Tetragonal CeLuK2F8 from first principles

CeLuK2F8 was modelled from LaAgF4 (P4/mmm; itself a constructed crystal) by replacing Ag by K, then making a 2 + 2 superlattice of La and Lu (001) planes, then replacing La by Ce.

Method
GPAW relaxed the cell in PBEsol, with GPAW's PBE PAW data sets, plane waves to 600 eV, Gaussian smearing of 0.02 eV. That geometry also served for the hybrid HSE06 (VASP). A copy was also relaxed with the machine-learned potential SevenNet-0.

Computing times, on virtual CPUs of a shared Intel Xeon server
Method | k-points | One run
PBEsol (GPAW) | 5×5×1 | 16 min on 8 CPUs
r2SCAN (GPAW) | 5×5×1 | 1.7 h on 8 CPUs
HSE06 (VASP) | 3×3×1 | not given
SevenNet-0 | n/a | under 1 s on 1 CPU
One run is the wall time to compute the 24-atom cell from scratch, at fixed geometry with those k-points, plus any analysis of its bands, orbitals and charges, which differs between methods.

The spins were started parallel, and another order may lie lower.

Structure
The crystal is tetragonal (P4/mmm). Its primitive cell in extended XYZ format, in Å:
24
Lattice="3.8786 0 0 0 3.8786 0 0 0 24.6794" pbc="T T T"
F 0 1.939 1.93
F 0 1.939 7.964
F 0 1.939 14.002
F 0 1.939 20.306
F 0 1.939 4.376
F 0 1.939 10.41
F 0 1.939 16.713
F 0 1.939 23.017
F 1.939 0 1.93
F 1.939 0 7.964
F 1.939 0 14.002
F 1.939 0 20.306
F 1.939 0 4.376
F 1.939 0 10.41
F 1.939 0 16.713
F 1.939 0 23.017
K 0 0 0.134
K 0 0 6.17
K 0 0 12.206
K 0 0 18.51
Lu 1.939 1.939 3.153
Lu 1.939 1.939 9.187
Ce 1.939 1.939 15.358
Ce 1.939 1.939 21.661

Properties
Method | Band gap (eV) | Formation energy (eV/atom) | Spin moment per atom (μB) | Volume per atom (Å³)
PBEsol | 0.00 | −3.578 | 0.08 | 15.47
HSE06 | 3.88 | n/a | 0.08 | n/a
SevenNet-0 | n/a | −3.627 | n/a | 16.04

It has no band gap in PBEsol.

Stability
At 0 K, SevenNet-0 finds no imaginary vibration at the zone centre.